Relaxed point defects in ZnMoO4 (P-1)

Each is one defect in a periodic cell, named by the atoms that it adds and removes. Nearby atoms may have rearranged, and its site needn't be the most stable one. Unless it was free, the lattice is the bulk crystal's, which may come from another functional.

Li in place of one Zn atom (LiMo12O48Zn11, charge +1), loosely relaxed in r2SCAN:
72
Lattice="-5.1471 -8.2396 -0.0003 -4.1528 1.6767 -9.1001 8.7619 -8.0463 -0.0199" pbc="T T T"
O -6.953 -7.317 -9.003
O 0.238 -10.236 -8.528
O -0.07 -7.367 -8.468
O -1.692 -2.048 -8.445
O -6.857 -4.533 -8.31
O -0.012 -4.335 -8.339
Zn 2.006 -4.032 -8.289
Zn -4.802 -4.054 -8.247
O -1.052 -12.646 -7.857
Mo 0.475 -11.712 -7.674
O -2.909 -4.48 -7.625
Mo -1.373 -3.499 -7.592
Mo -6.584 -6.743 -7.204
O -5.056 -5.914 -6.965
O 1.877 -5.752 -7.028
Mo 0.384 -6.75 -6.921
O -5.093 -2.66 -6.841
O -3.163 -10.86 -6.743
O 3.933 -7.867 -6.571
O -3.018 -8.015 -6.544
Zn 3.787 -5.944 -6.548
O 0.806 -14.023 -6.354
O -6.375 -8.23 -6.406
Zn -3.078 -6.082 -6.445
O -1.036 -5.908 -6.143
O 0.715 -11.308 -5.947
O 0.767 -8.13 -5.946
O -0.952 -3.094 -5.909
Mo 3.959 -9.413 -5.722
Mo -2.983 -9.526 -5.631
O -3.237 -1.544 -4.952
O -1.455 -9.65 -4.785
O 3.748 -5.041 -4.778
Zn 0.578 -9.715 -4.72
Zn -1.242 -1.642 -4.664
O -3.171 -5.205 -4.617
Zn 0.701 -13.002 -4.506
O 2.689 -9.464 -4.433
O -4.298 -9.447 -4.369
O 2.727 -13.051 -4.278
Zn -1.113 -5.027 -4.314
O 0.857 -5.196 -4.152
Mo 2.479 -5.156 -3.463
Mo -4.523 -5.158 -3.402
O 5.653 -6.403 -3.341
O 0.586 -11.468 -3.227
O -1.295 -3.397 -3.207
O -1.469 -6.867 -2.992
O -1.344 -0.577 -2.963
O 0.578 -8.709 -2.903
Zn 2.638 -8.571 -2.626
Zn -4.458 -8.602 -2.512
O -4.536 -6.691 -2.526
O 2.684 -6.645 -2.543
O 2.645 -3.815 -2.397
O 4.434 -11.886 -2.294
Mo 6.009 -7.718 -2.27
O 4.563 -8.777 -2.149
Mo -0.792 -8.03 -1.908
Mo 0.757 -10.986 -1.528
Mo -0.934 -2.987 -1.496
O 0.535 -1.967 -1.414
O 2.308 -10.109 -1.309
O -0.708 -10.014 -1.067
O -2.671 -8.275 -1.134
Li 2.434 -2.61 -0.878
Zn 4.4 -10.433 -0.838
O 6.45 -10.255 -0.763
O 6.455 -7.046 -0.741
O -0.581 -4.464 -0.652
O 0.88 -12.408 -0.556
O -0.083 -7.174 -0.614

Li in place of one Zn atom (LiMo12O48Zn11, charge +3), loosely relaxed in r2SCAN:
72
Lattice="-5.1471 -8.2396 -0.0003 -4.1528 1.6767 -9.1001 8.7619 -8.0463 -0.0199" pbc="T T T"
O -1.226 -2.328 -8.695
O -6.863 -3.943 -8.558
Zn -2.96 -12.002 -8.453
O -0.873 -11.698 -8.398
O -6.879 -7.636 -8.393
O -0.041 -7.553 -8.347
Zn -4.755 -4.056 -8.31
O 0.325 -4.73 -7.932
O -2.738 -4.574 -7.856
Mo -1.194 -3.696 -7.65
Mo 0.57 -12.013 -7.483
O 2.998 -5.394 -7.366
O -5.139 -5.885 -6.979
Mo -6.588 -6.893 -6.885
Mo 0.273 -6.642 -6.932
O -3.232 -10.83 -6.846
O -4.854 -2.887 -6.712
O -3.229 -7.979 -6.557
O 0.721 -13.713 -6.549
O 4.276 -8.098 -6.475
O 2.303 -6.095 -6.535
Zn -3.23 -6.033 -6.457
O 0.79 -10.84 -6.219
O -1.212 -5.995 -6.181
O -1.127 -3.153 -5.978
O 0.738 -7.837 -5.781
Li 4.243 -6.357 -5.802
Mo -3.038 -9.503 -5.704
O -6.403 -8.126 -5.705
Mo 4.076 -9.595 -5.604
O -1.462 -9.526 -4.949
Zn 0.562 -9.566 -4.694
O -3.224 -5.071 -4.665
O 0.956 -4.967 -4.695
O 3.872 -4.734 -4.692
O -3.233 -1.738 -4.62
Zn -1.229 -1.681 -4.612
O -4.318 -9.575 -4.416
O 2.676 -9.398 -4.449
Zn -1.124 -4.875 -4.391
O 2.681 -12.958 -4.301
Zn 0.72 -12.894 -4.232
O 5.688 -6.526 -3.661
Mo 2.429 -4.917 -3.646
Mo -4.552 -5.1 -3.425
O 0.558 -11.21 -3.316
O -1.102 -3.324 -3.186
O -1.218 -6.412 -3.145
O 0.546 -8.615 -2.854
O 2.591 -6.453 -2.818
O -1.309 -0.624 -2.807
Zn 2.598 -8.407 -2.695
O -4.557 -6.672 -2.657
Zn -4.387 -8.612 -2.617
O 2.386 -3.636 -2.468
Mo 6.038 -7.655 -2.364
O 4.391 -11.9 -2.225
O -2.475 -8.749 -2.166
O 4.535 -8.597 -2.097
Mo -0.945 -7.802 -2.144
Mo 0.814 -10.834 -1.569
Mo -0.881 -2.929 -1.434
O 2.366 -9.948 -1.313
O 0.53 -1.822 -1.209
Zn 4.392 -10.317 -1.031
Zn -2.606 -10.575 -0.896
O -0.608 -10.06 -0.894
O 6.449 -6.823 -0.908
O 0.918 -12.36 -0.769
O 6.381 -10.394 -0.734
O -0.583 -7.197 -0.571
O -0.382 -4.374 -0.639

Li in place of one Zn atom (LiMo12O48Zn11, atomic moments summing to 0.9 μB), loosely relaxed in r2SCAN:
72
Lattice="-5.1471 -8.2396 -0.0003 -4.1528 1.6767 -9.1001 8.7619 -8.0463 -0.0199" pbc="T T T"
O -7.048 -7.397 -8.587
O -0.063 -7.298 -8.631
O 0.145 -10.148 -8.486
Zn -4.882 -4.386 -8.531
O -6.913 -4.35 -8.441
O -0.054 -4.249 -8.421
Zn 2.109 -4.125 -8.333
O -1.735 -2.024 -8.346
O -1.01 -12.636 -7.902
O -2.975 -4.479 -7.814
Mo 0.449 -11.662 -7.691
Mo -1.425 -3.545 -7.595
O 1.892 -5.766 -7.2
Mo 0.366 -6.674 -7.083
O -5.076 -5.887 -7.1
Mo -6.611 -6.843 -7.014
O -3.122 -10.883 -6.91
Li 3.824 -6.1 -6.769
O -2.993 -8.006 -6.678
O 4.41 -7.982 -6.482
Zn -3.15 -6.085 -6.544
O -1.077 -5.777 -6.373
O 0.799 -13.92 -6.343
O 0.698 -8.026 -6.054
O -6.282 -8.233 -6.023
O 0.843 -11.258 -5.949
O -1.043 -3.215 -5.853
Mo -2.906 -9.549 -5.81
O -1.361 -9.665 -5.001
Zn 0.751 -9.611 -4.895
Mo 4.435 -8.49 -4.837
O 3.308 -6.338 -4.765
O -3.278 -1.838 -4.849
Zn -1.215 -1.566 -4.83
O -3.247 -5.179 -4.732
Zn 0.838 -12.912 -4.631
O -4.211 -9.597 -4.571
Zn -1.127 -4.917 -4.507
O 2.748 -9.078 -4.45
O 3.996 -5.083 -4.277
O 2.7 -13.359 -4.22
O 0.889 -4.975 -4.176
O 5.571 -7.377 -3.788
O -1.311 -6.766 -3.624
Mo -4.492 -5.31 -3.424
Mo 2.335 -5.282 -3.268
O 0.605 -11.641 -3.174
O 0.479 -8.947 -3.005
O -1.156 -1.013 -2.958
O -1.289 -3.802 -2.87
Zn -4.359 -8.812 -2.723
O -4.322 -6.859 -2.603
Zn 2.453 -8.581 -2.465
Mo -0.986 -8.017 -2.473
O 4.389 -12.061 -2.279
O -2.433 -9.039 -2.28
O 4.375 -9.014 -2.293
O 2.155 -6.681 -2.215
O 2.58 -3.928 -2.194
Mo 6.088 -8.271 -2.11
Mo 0.82 -11.21 -1.466
Mo -0.974 -2.982 -1.356
O 0.591 -2.112 -1.331
O 2.236 -10.126 -1.227
O -0.584 -7.256 -0.964
O 6.395 -7.047 -0.952
Zn 4.236 -10.536 -0.9
O 6.358 -10.014 -0.88
Zn -2.602 -10.64 -0.805
O -0.613 -10.495 -0.748
O 1.232 -12.654 -0.616
O -0.767 -4.231 -0.151

Li in place of one Zn atom (LiMo12O48Zn11, charge +2, atomic moments summing to 0.9 μB), loosely relaxed in r2SCAN:
72
Lattice="-5.1471 -8.2396 -0.0003 -4.1528 1.6767 -9.1001 8.7619 -8.0463 -0.0199" pbc="T T T"
O -0.092 -7.329 -8.596
O 0.245 -10.153 -8.451
O -7.022 -7.412 -8.539
Zn -4.857 -4.411 -8.52
O -6.892 -4.408 -8.418
O -1.639 -2.086 -8.369
O -0.013 -4.382 -8.338
Zn 2.108 -4.123 -8.262
O -0.996 -12.617 -7.96
O -2.953 -4.505 -7.806
Mo 0.486 -11.686 -7.686
Mo -1.395 -3.6 -7.582
O 1.967 -5.81 -7.176
Mo 0.372 -6.666 -7.077
Li 3.965 -6.166 -7.148
O -5.071 -5.873 -7.052
Mo -6.598 -6.83 -6.974
O -3.183 -10.911 -6.841
O 4.39 -8.054 -6.687
O -3.074 -8.036 -6.633
Zn -3.148 -6.103 -6.509
O 0.772 -13.919 -6.339
O -1.073 -5.827 -6.318
O 0.715 -8.007 -6.04
O 0.866 -11.253 -5.932
O -6.336 -8.203 -5.936
Mo -2.966 -9.564 -5.76
O -1.055 -3.26 -5.833
O -1.41 -9.671 -4.971
Mo 4.466 -8.52 -5.035
O 3.281 -6.076 -5.045
Zn 0.628 -9.603 -4.938
O -3.229 -1.831 -4.883
Zn -1.122 -1.615 -4.842
Zn 0.925 -12.853 -4.669
O -3.247 -5.202 -4.688
O 3.826 -4.905 -4.6
O -4.257 -9.618 -4.482
O 2.836 -8.999 -4.492
Zn -1.197 -4.926 -4.453
O 2.705 -13.402 -4.137
O 0.829 -5.011 -4.105
O 5.38 -7.296 -3.858
O -1.299 -6.795 -3.562
Mo -4.475 -5.322 -3.361
Mo 2.322 -5.194 -3.28
O 0.447 -11.795 -3.132
O 0.521 -8.98 -3.041
O -1.226 -0.785 -2.998
O -1.243 -3.677 -2.885
Zn -4.317 -8.775 -2.658
Zn 2.434 -8.641 -2.477
O -4.279 -6.848 -2.508
Mo -0.942 -8.051 -2.438
O 2.378 -6.682 -2.359
Mo 6 -8.22 -2.273
O 4.442 -12.049 -2.25
O -2.396 -9.063 -2.227
O 4.396 -9.02 -2.201
O 2.483 -3.895 -2.157
Mo 0.8 -11.282 -1.466
O 2.265 -10.229 -1.326
Mo -0.981 -2.965 -1.309
O 0.541 -2.032 -1.298
O 6.293 -7.077 -1.056
O 6.372 -9.922 -0.958
O -0.485 -7.289 -0.949
Zn 4.237 -10.576 -0.844
Zn -2.602 -10.601 -0.743
O -0.59 -10.501 -0.746
O 1.206 -12.696 -0.569
O -0.818 -4.218 -0.116

Li in place of one Zn atom (LiMo30O120Zn29, charge -1), relaxed in r2SCAN:
180
Lattice="0.9943 9.9164 -9.0999 11.1073 -1.58 9.0903 11.5635 -6.2728 -9.1299" pbc="T T T"
O 11.833 2.125 -15.625
Zn 11.776 4.066 -15.603
Mo 11.892 0.556 -14.816
O 13.444 0.405 -14.033
O 11.719 5.01 -13.836
O 8.867 5.087 -13.342
Mo 10.426 4.934 -12.548
O 13.646 3.629 -12.343
O 6.686 6.713 -12.295
O 15.417 1.368 -12.017
Zn 10.549 1.447 -11.735
Zn 17.502 1.539 -11.741
O 10.491 3.366 -11.714
O 17.444 3.476 -11.729
O 12.453 -1.909 -11.371
O 12.509 1.223 -11.286
Mo 13.98 2.256 -11.337
Mo 15.792 -1.012 -10.583
Mo 7.02 7.041 -10.554
O 10.304 -0.07 -10.422
O 17.261 0.03 -10.422
Zn 12.326 -0.431 -9.941
Zn 3.569 7.618 -9.921
O 14.387 -0.302 -9.816
O 7.417 2.728 -9.751
O 14.382 2.826 -9.762
O 7.39 5.542 -9.757
O 5.605 7.769 -9.8
O 12.114 -1.808 -8.468
O 19.063 -1.704 -8.463
O 12.097 0.996 -8.487
O 19.049 1.098 -8.489
O 3.331 9.051 -8.458
O 13.898 -4.012 -8.437
O 5.139 4.031 -8.407
O 12.102 4.098 -8.406
O 3.36 6.241 -8.438
O 10.349 6.317 -8.417
Zn 15.956 -3.88 -8.313
Zn 7.209 4.173 -8.294
Zn 14.137 4.276 -8.309
O 11.023 -4.346 -7.832
O 9.204 3.799 -7.807
O 16.165 3.901 -7.83
Mo 12.49 -3.299 -7.674
Mo 3.734 4.748 -7.646
Mo 10.691 4.836 -7.647
O 15.782 -5.543 -6.969
O 13.978 2.596 -6.961
O 20.927 2.69 -6.983
Mo 14.307 -6.57 -6.913
O 8.87 -2.498 -6.875
O 15.834 -2.401 -6.885
Mo 5.54 1.473 -6.891
Mo 12.501 1.571 -6.911
Mo 19.45 1.671 -6.913
O 7.009 2.504 -6.946
O 14.038 5.738 -6.854
O 7.061 5.641 -6.845
O 9.015 0.356 -6.514
O 15.991 0.454 -6.529
Zn 8.974 2.296 -6.503
Zn 15.927 2.393 -6.508
O 12.876 -5.682 -6.234
O 4.099 2.356 -6.212
O 11.062 2.431 -6.213
O 18.012 2.555 -6.236
O 12.833 -2.956 -5.952
O 19.783 -2.861 -5.947
O 5.879 0.094 -5.893
O 12.844 0.19 -5.915
O 19.793 0.294 -5.913
O 4.069 5.078 -5.914
O 11.029 5.158 -5.901
O 4.074 8.241 -5.881
Mo 9.081 -1.214 -5.706
Mo 16.046 -1.115 -5.72
Mo 7.277 6.925 -5.682
O 10.638 -1.363 -4.94
O 17.597 -1.268 -4.935
O 8.826 6.774 -4.897
O 17.658 -4.806 -4.729
Zn 5.711 -1.536 -4.656
Zn 12.651 -1.434 -4.669
Zn 19.612 -1.335 -4.688
O 1.945 3.146 -4.697
O 8.896 3.232 -4.702
O 15.864 3.344 -4.721
Zn 3.898 6.609 -4.659
Zn 10.851 6.705 -4.682
Zn 12.809 -4.638 -4.454
Zn 19.774 -4.555 -4.482
Zn 11.015 3.494 -4.452
Zn 17.975 3.602 -4.455
O 7.817 -1.274 -4.412
O 14.777 -1.177 -4.433
O 21.726 -1.089 -4.437
Zn 4.06 3.392 -4.443
O 6.003 6.86 -4.395
O 14.836 -4.72 -4.224
O 6.073 3.319 -4.197
O 13.039 3.427 -4.216
Mo 16.387 -4.872 -3.442
Mo 7.626 3.165 -3.413
Mo 14.588 3.278 -3.434
O 19.595 -6.183 -3.248
O 12.643 -3.105 -3.22
O 19.603 -3.027 -3.215
O 3.869 1.771 -3.215
O 10.852 1.89 -3.216
O 17.787 1.959 -3.241
O 3.888 4.924 -3.181
O 10.844 5.025 -3.178
O 5.654 -0.466 -2.909
O 12.62 -0.384 -2.924
O 19.566 -0.31 -2.918
O 10.803 7.746 -2.9
Zn 7.772 -0.358 -2.585
Zn 14.691 -0.232 -2.631
O 7.677 1.597 -2.612
O 14.656 1.71 -2.625
O 9.636 -3.716 -2.305
O 16.606 -3.588 -2.277
O 14.786 4.561 -2.264
O 2.742 -0.632 -2.164
O 9.714 -0.496 -2.196
O 16.659 -0.441 -2.191
Mo 4.219 0.394 -2.216
Mo 11.179 0.497 -2.222
Mo 18.131 0.585 -2.241
O 7.837 4.448 -2.241
O 7.894 7.6 -2.159
Mo 9.368 8.629 -2.218
Mo 12.992 -2.775 -1.478
Mo 19.94 -2.69 -1.487
Mo 11.184 5.36 -1.453
O 7.448 -1.824 -1.29
O 14.479 -1.736 -1.326
O 12.653 6.406 -1.299
Li 9.539 -2.203 -0.814
Zn 16.467 -2.104 -0.847
Zn 7.718 5.932 -0.818
O 20.337 -6.987 -0.673
O 13.359 -4.276 -0.675
O 20.312 -4.184 -0.695
O 11.634 -2.037 -0.719
O 18.532 -1.98 -0.723
O 4.601 3.768 -0.663
O 11.557 3.871 -0.656
O 9.774 6.075 -0.694
O 4.62 0.966 -0.639
O 11.578 1.064 -0.637
O 16.275 -3.48 0.635
O 9.291 -0.75 0.649
O 16.256 -0.675 0.62
O 18.049 -5.692 0.665
O 9.281 2.374 0.686
Zn 20.107 -5.556 0.79
Zn 11.344 2.473 0.811
O 6.407 2.031 1.29
O 13.375 2.128 1.288
Mo 16.641 -4.975 1.427
Mo 7.876 3.074 1.456
Mo 9.692 -0.204 2.206
O 11.172 0.837 2.157
O 11.227 3.965 2.239
O 6.218 -1.424 2.607
O 13.191 -1.325 2.595
Zn 6.181 0.514 2.606
Zn 13.115 0.612 2.597
O 8.246 0.698 2.887
O 16.978 -4.636 3.152
O 10.032 -1.591 3.207
Mo 13.248 -2.892 3.408
O 14.799 -3.041 4.188
O 11.972 -2.959 4.694
O 10.229 1.659 4.907
Mo 11.782 1.502 5.683
Zn 11.898 -2.007 6.474
O 11.836 -0.069 6.49

P in place of one O atom (Mo12O47PZn12, charge -1), loosely relaxed in r2SCAN:
72
Lattice="-5.1471 -8.2396 -0.0003 -4.1528 1.6767 -9.1001 8.7619 -8.0463 -0.0199" pbc="T T T"
O -1.702 -2.043 -8.571
O -0.01 -10.153 -8.475
O -6.956 -7.454 -8.456
O -0.012 -7.348 -8.482
O -6.96 -4.287 -8.416
O 0.066 -4.31 -8.292
Zn -4.907 -4.156 -8.278
Zn 2.093 -4.099 -8.322
O -1.066 -12.693 -7.814
O -2.917 -4.53 -7.774
Mo 0.389 -11.634 -7.667
Mo -1.404 -3.533 -7.733
O 1.911 -5.798 -6.994
O -3.207 -10.851 -6.883
Mo -6.563 -6.873 -6.879
Mo 0.398 -6.763 -6.911
O -5.092 -5.851 -6.926
O -5.074 -2.703 -6.815
O -3.116 -7.997 -6.547
O 3.94 -7.908 -6.515
Zn -3.127 -6.056 -6.494
Zn 3.82 -5.96 -6.444
O 0.779 -13.999 -6.255
O -1.067 -5.927 -6.216
O -1.117 -3.137 -6.012
O 0.726 -11.272 -5.949
O -6.253 -8.243 -5.854
O 0.74 -8.156 -5.934
Mo -3.026 -9.558 -5.724
Mo 3.933 -9.461 -5.676
O -1.471 -9.678 -4.953
O -3.278 -1.614 -4.883
Zn 0.549 -9.76 -4.675
O -3.208 -5.096 -4.711
O 3.803 -5.061 -4.69
Zn -1.256 -1.672 -4.679
Zn -1.051 -4.863 -4.467
Zn 0.68 -13.026 -4.435
O -4.297 -9.624 -4.434
O 2.658 -9.468 -4.387
O 0.919 -4.985 -4.357
O 2.721 -13.001 -4.242
Mo -4.494 -5.158 -3.44
Mo 2.44 -4.834 -3.444
O 5.786 -6.485 -3.333
O 0.533 -11.475 -3.205
O -1.295 -6.423 -3.187
O -1.226 -3.332 -3.205
O 0.425 -8.771 -2.917
O -1.278 -0.679 -2.881
O -4.485 -6.739 -2.654
Zn -4.365 -8.68 -2.64
Zn 2.577 -8.44 -2.615
O 2.545 -3.336 -2.541
O 4.499 -11.95 -2.266
Mo 6.051 -7.812 -2.253
O 4.596 -8.853 -2.225
Mo -0.934 -7.805 -2.202
O -2.437 -8.78 -2.14
P 2.511 -6.323 -1.816
Mo 0.887 -11.12 -1.485
Mo -0.927 -2.96 -1.467
O 2.35 -10.081 -1.356
O 0.504 -1.886 -1.246
Zn -2.578 -10.497 -0.854
Zn 4.344 -10.445 -0.86
O 1.278 -12.61 -0.683
O -0.515 -10.415 -0.705
O 6.41 -10.326 -0.73
O 6.445 -7.191 -0.687
O -0.535 -7.286 -0.604
O -0.561 -4.436 -0.639

P in place of one O atom (Mo12O47PZn12, charge +1), loosely relaxed in r2SCAN:
72
Lattice="-5.1471 -8.2396 -0.0003 -4.1528 1.6767 -9.1001 8.7619 -8.0463 -0.0199" pbc="T T T"
O -1.724 -2.067 -8.58
O 0.046 -10.142 -8.48
O -6.985 -7.424 -8.493
O 0.003 -7.311 -8.474
O -6.963 -4.335 -8.414
O 0.025 -4.311 -8.312
Zn -4.896 -4.176 -8.282
Zn 2.065 -4.105 -8.25
O -1.05 -12.692 -7.838
O -2.88 -4.547 -7.822
Mo 0.404 -11.643 -7.694
Mo -1.407 -3.518 -7.679
O -5.095 -5.839 -6.958
Mo -6.556 -6.877 -6.915
Mo 0.386 -6.73 -6.893
O 1.888 -5.729 -6.887
O -3.223 -10.844 -6.849
O -5.003 -2.737 -6.848
Zn 3.852 -6.007 -6.561
O -3.08 -7.98 -6.547
O 3.858 -7.931 -6.535
Zn -3.137 -6.044 -6.489
O 0.768 -14.072 -6.203
O -1.063 -5.884 -6.176
O 0.762 -11.26 -5.97
O -6.187 -8.274 -5.964
O -1.116 -3.136 -5.951
O 0.726 -8.124 -5.929
Mo -3.023 -9.53 -5.714
Mo 3.93 -9.49 -5.707
O -1.471 -9.683 -4.932
O 3.846 -4.844 -4.852
O -3.287 -1.554 -4.888
Zn 0.528 -9.706 -4.702
O -3.282 -5.08 -4.708
Zn -1.269 -1.59 -4.707
Zn 0.784 -12.802 -4.619
Zn -1.128 -4.814 -4.462
O -4.301 -9.591 -4.421
O 2.634 -9.601 -4.44
O 2.63 -13.233 -4.099
O 0.931 -5.071 -4.09
Mo 2.562 -4.746 -3.599
Mo -4.511 -5.205 -3.386
O 0.489 -11.483 -3.188
O -1.334 -6.376 -3.2
O -1.201 -3.245 -3.233
O 0.511 -8.624 -2.964
O -1.35 -0.352 -3.017
Zn -4.308 -8.643 -2.67
Zn 2.555 -8.644 -2.664
O 4.926 -6.614 -2.665
O -4.332 -6.734 -2.541
O 2.634 -3.352 -2.548
O 4.469 -11.968 -2.25
O 4.534 -9.085 -2.176
Mo -0.918 -7.759 -2.24
P 3.329 -6.5 -2.21
O -2.362 -8.809 -2.149
Mo 5.99 -8.049 -2.012
Mo 0.854 -11.229 -1.451
Mo -0.908 -2.913 -1.499
O 2.276 -10.148 -1.307
O 0.547 -1.888 -1.346
O 6.47 -10.026 -0.904
Zn -2.543 -10.486 -0.84
Zn 4.259 -10.503 -0.804
O 1.245 -12.744 -0.685
O -0.516 -10.492 -0.664
O -0.471 -7.212 -0.666
O -0.68 -4.375 -0.613
O 6.451 -7.372 -0.502

P in place of one O atom (Mo12O47PZn12, charge +3), loosely relaxed in r2SCAN:
72
Lattice="-5.1471 -8.2396 -0.0003 -4.1528 1.6767 -9.1001 8.7619 -8.0463 -0.0199" pbc="T T T"
O -7.024 -7.381 -8.663
O -0.013 -4.223 -8.462
O -1.651 -1.879 -8.529
O 0.361 -10.185 -8.368
O -0.015 -7.429 -8.419
Zn 1.994 -4.11 -8.264
Zn -4.815 -4.13 -8.24
O -7.158 -4.909 -7.94
O -2.848 -4.402 -7.843
Mo -1.365 -3.4 -7.716
O -1.096 -12.479 -7.579
Mo -5.391 -7.61 -7.473
P -7.528 -6.457 -7.489
Mo 0.404 -11.59 -7.405
O -4.797 -5.953 -7.101
O 1.886 -5.756 -7.009
Mo 0.422 -6.805 -6.88
O -5.403 -2.774 -6.864
O -3.253 -10.91 -6.73
O -3.405 -8.003 -6.663
O 3.803 -7.973 -6.479
Zn 3.773 -6.049 -6.507
Zn -2.966 -5.943 -6.421
O -5.967 -8.625 -6.215
O -1.029 -5.955 -6.177
O -1.033 -3.18 -5.97
O 0.83 -8.143 -5.861
O 0.613 -11.313 -5.662
Mo 3.794 -9.561 -5.711
Mo -3.086 -9.54 -5.688
O -3.368 -1.759 -5.057
O -1.481 -9.467 -5.016
O 3.903 -5.088 -4.761
O -3.257 -5.008 -4.683
Zn -1.377 -1.715 -4.653
Zn 0.508 -9.628 -4.546
Zn -1.027 -4.805 -4.469
O -4.278 -9.643 -4.369
O 2.621 -9.556 -4.326
O 1.008 -4.898 -4.325
O 2.636 -12.926 -4.2
Zn 0.672 -12.825 -4.091
Mo 2.537 -5.074 -3.516
Mo -4.548 -5.074 -3.421
O -1.29 -6.454 -3.318
O -1.293 -3.31 -3.206
O 5.661 -6.301 -3.127
O -1.367 -0.526 -3.027
O 0.367 -11.346 -2.806
O 0.476 -8.697 -2.745
Zn -4.441 -8.584 -2.661
O 2.502 -6.601 -2.661
Zn 2.607 -8.527 -2.59
O -4.477 -6.66 -2.646
O 2.748 -3.769 -2.369
O 4.449 -11.882 -2.225
O -2.433 -8.878 -2.23
Mo -1.014 -7.774 -2.238
Mo 6.042 -7.705 -2.186
O 4.538 -8.691 -2.123
Mo -0.989 -2.943 -1.474
O 0.476 -1.89 -1.366
O 2.336 -10.012 -1.186
Mo 0.814 -10.925 -1.144
Zn -2.746 -10.597 -1.055
Zn 4.402 -10.411 -0.849
O 6.41 -10.15 -0.795
O -0.77 -7.149 -0.643
O 6.574 -7.124 -0.642
O -0.691 -4.404 -0.594
O 1.218 -12.408 -0.387
O -0.541 -10.104 -0.16

P in place of one O atom (Mo12O47PZn12, atomic moments summing to 0.5 μB), loosely relaxed in r2SCAN:
72
Lattice="-5.1471 -8.2396 -0.0003 -4.1528 1.6767 -9.1001 8.7619 -8.0463 -0.0199" pbc="T T T"
O -1.715 -2.043 -8.586
O 0 -10.149 -8.458
O -0.009 -7.333 -8.487
O -6.975 -7.44 -8.439
O -6.964 -4.296 -8.406
O 0.025 -4.308 -8.357
Zn -4.916 -4.159 -8.284
Zn 2.072 -4.098 -8.299
O -1.075 -12.688 -7.811
O -2.915 -4.515 -7.767
Mo 0.388 -11.635 -7.66
Mo -1.41 -3.515 -7.716
O -3.215 -10.857 -6.866
Mo -6.57 -6.857 -6.868
Mo 0.39 -6.758 -6.911
O -5.097 -5.839 -6.933
O 1.888 -5.762 -6.946
O -5.065 -2.697 -6.839
O -3.098 -7.99 -6.555
O 3.923 -7.905 -6.512
Zn -3.135 -6.054 -6.498
Zn 3.83 -5.972 -6.499
O 0.761 -14 -6.225
O -1.055 -5.897 -6.205
O -1.085 -3.122 -6.006
O 0.721 -11.286 -5.936
O 0.729 -8.144 -5.927
O -6.244 -8.223 -5.849
Mo -3.022 -9.548 -5.724
Mo 3.936 -9.467 -5.691
O -1.472 -9.678 -4.941
O -3.275 -1.61 -4.896
Zn 0.545 -9.759 -4.684
O -3.21 -5.097 -4.711
O 3.773 -5.071 -4.678
Zn -1.254 -1.649 -4.68
Zn -1.13 -4.852 -4.46
Zn 0.723 -13.009 -4.437
O -4.291 -9.616 -4.432
O 2.657 -9.495 -4.4
O 2.731 -13.006 -4.22
O 0.898 -4.97 -4.226
Mo 2.453 -4.836 -3.465
Mo -4.482 -5.153 -3.421
O 0.513 -11.477 -3.196
O -1.282 -6.437 -3.197
O 5.724 -6.425 -3.25
O -1.229 -3.316 -3.215
O 0.453 -8.739 -2.931
O -1.276 -0.64 -2.891
Zn -4.367 -8.668 -2.642
Zn 2.606 -8.539 -2.628
O -4.463 -6.729 -2.629
O 2.632 -3.376 -2.546
O 4.522 -11.94 -2.257
O 4.599 -8.828 -2.201
Mo -0.939 -7.823 -2.213
Mo 6.06 -7.792 -2.232
O -2.439 -8.799 -2.133
P 2.411 -6.427 -1.751
Mo 0.876 -11.129 -1.476
Mo -0.92 -2.969 -1.473
O 2.362 -10.118 -1.352
O 0.527 -1.912 -1.276
Zn -2.581 -10.47 -0.831
Zn 4.371 -10.453 -0.838
O 1.221 -12.625 -0.67
O -0.518 -10.382 -0.718
O 6.43 -10.316 -0.729
O 6.45 -7.206 -0.655
O -0.55 -4.455 -0.666
O -0.492 -7.272 -0.636
